Relaxed surfaces of MnTaCu6 (Fm-3m)

Miller indices refer to the conventional cell with roughly a = 7.5 Å. A slab's termination, or an adsorbate's site, needn't be the most stable one. Unless it was free, the lattice is the bulk crystal's, which may come from another functional.

A (111) slab (18 Cu, 3 Mn and 3 Ta atoms, net moment 8.4 μB), relaxed in r2SCAN with the first 8 atoms held:
24
Lattice="5.288 0 0 -2.644 4.5795 0 0 0 25.694" pbc="T T F"
Cu 0 1.527 11.768
Ta 2.644 1.527 11.768
Cu -1.322 3.816 11.768
Cu 1.322 3.816 11.768
Cu 1.322 0.763 13.926
Cu 3.966 0.763 13.926
Mn 0 3.053 13.926
Cu 2.644 3.053 13.926
Ta 0 3.053 7.372
Cu 1.364 0.788 7.605
Cu 3.924 0.788 7.605
Cu 2.644 3.004 7.605
Cu -1.279 2.314 9.638
Cu 1.279 2.314 9.638
Cu 0 4.53 9.638
Mn 0 0 9.669
Cu 2.644 0.002 16.009
Cu 1.324 2.289 16.009
Cu 3.964 2.289 16.009
Ta 0 0 16.195
Mn 2.644 1.527 18.171
Cu 0 1.586 18.187
Cu -1.271 3.787 18.187
Cu 1.271 3.787 18.187

A (100) slab (18 Cu, 3 Mn and 3 Ta atoms, net moment 8.4 μB), relaxed in r2SCAN with the first 8 atoms held:
24
Lattice="5.288 0 0 0 5.288 0 0 0 24.2479" pbc="T T F"
Ta 0 0 11.189
Cu 2.644 0 11.189
Cu 0 2.644 11.189
Mn 2.644 2.644 11.189
Cu 1.322 1.322 13.059
Cu 3.966 1.322 13.059
Cu 1.322 3.966 13.059
Cu 3.966 3.966 13.059
Mn 0 0 7.408
Ta 2.644 2.644 7.378
Cu 2.644 0 7.69
Cu 0 2.644 7.69
Cu 1.343 1.343 9.342
Cu 3.945 1.343 9.342
Cu 1.343 3.945 9.342
Cu 3.945 3.945 9.342
Mn 0 0 14.924
Cu 2.644 0 14.856
Cu 0 2.644 14.856
Ta 2.644 2.644 14.973
Cu 1.317 1.317 16.718
Cu 3.971 1.317 16.718
Cu 1.317 3.971 16.718
Cu 3.971 3.971 16.718

A (211) slab (42 Cu, 7 Mn and 7 Ta atoms, net moment 21.1 μB), relaxed in r2SCAN with the first 20 atoms held:
56
Lattice="5.288 0 0 0 12.9528 0 0 0 25.5855" pbc="T T F"
Cu 1.322 2.159 11.266
Cu 3.966 2.159 11.266
Cu 1.322 8.635 11.266
Cu 3.966 8.635 11.266
Cu 0 0 12.03
Mn 2.644 0 12.03
Cu 0 6.476 12.03
Ta 2.644 6.476 12.03
Cu 1.322 4.318 12.793
Cu 3.966 4.318 12.793
Cu 1.322 10.794 12.793
Cu 3.966 10.794 12.793
Ta 0 2.159 13.556
Cu 2.644 2.159 13.556
Mn 0 8.635 13.556
Cu 2.644 8.635 13.556
Cu 1.322 0 14.319
Cu 3.966 0 14.319
Cu 1.322 6.476 14.319
Cu 3.966 6.476 14.319
Cu 1.252 10.186 7.716
Cu 4.036 10.186 7.716
Mn 0 12.608 7.779
Cu 2.644 12.116 8.196
Cu 1.333 4.081 8.445
Cu 3.955 4.081 8.445
Ta 2.644 1.816 8.8
Cu 0 8.249 8.987
Cu 0 2.055 9.09
Mn 2.644 8.535 9.078
Cu 1.318 6.322 9.754
Cu 3.97 6.322 9.754
Ta 0 10.635 9.879
Cu 1.248 0.019 9.99
Cu 4.04 0.019 9.99
Cu 2.644 4.217 10.541
Mn 0 4.287 10.59
Cu 2.644 10.805 10.585
Mn 2.644 4.296 14.998
Cu 0 10.779 15.049
Cu 0 4.374 15.055
Ta 2.644 10.774 15.052
Cu 1.377 2.114 15.774
Cu 3.911 2.114 15.774
Cu 1.377 8.562 15.829
Cu 3.911 8.562 15.829
Cu 2.644 6.447 16.474
Cu 2.644 12.909 16.604
Ta 0 6.504 16.72
Mn 0 0.072 16.77
Cu 1.37 4.342 17.227
Cu 3.918 4.342 17.227
Cu 1.338 10.766 17.189
Cu 3.95 10.766 17.189
Cu 0 2.434 17.812
Ta 2.644 2.132 18.05

A (311) slab (30 Cu, 5 Mn and 5 Ta atoms, net moment 14.1 μB), relaxed in r2SCAN with the first 16 atoms held:
40
Lattice="5.288 0 0 -2.644 8.7691 0 0 0 25.0466" pbc="T T F"
Cu 0 3.986 10.832
Mn 2.644 3.986 10.832
Cu -1.322 8.37 10.832
Cu 1.322 8.37 10.832
Cu 1.322 1.993 11.96
Cu 3.966 1.993 11.96
Ta 0 6.378 11.96
Cu 2.644 6.378 11.96
Mn 0 0 13.087
Cu 2.644 0 13.087
Cu -1.322 4.385 13.087
Cu 1.322 4.385 13.087
Cu 0 2.392 14.214
Ta 2.644 2.392 14.214
Cu -1.322 6.776 14.214
Cu 1.322 6.776 14.214
Ta 2.644 5.703 7.492
Cu 1.311 1.19 7.589
Cu 3.977 1.19 7.589
Cu 0 5.399 7.759
Mn 0 7.86 8.472
Cu 1.375 3.567 8.561
Cu 3.913 3.567 8.561
Cu 2.644 8.001 8.622
Ta 0 1.622 9.683
Cu 2.644 1.583 9.729
Cu -1.366 5.983 9.749
Cu 1.366 5.983 9.749
Cu 1.343 0.323 15.236
Cu 3.945 0.323 15.236
Mn 0 4.758 15.246
Cu 2.644 4.873 15.28
Cu 1.344 2.887 16.438
Cu 3.944 2.887 16.438
Cu 0 7.119 16.354
Ta 2.644 7.326 16.663
Cu 0 1.052 17.223
Mn 2.644 0.721 17.423
Cu -1.315 5.207 17.385
Cu 1.315 5.207 17.385
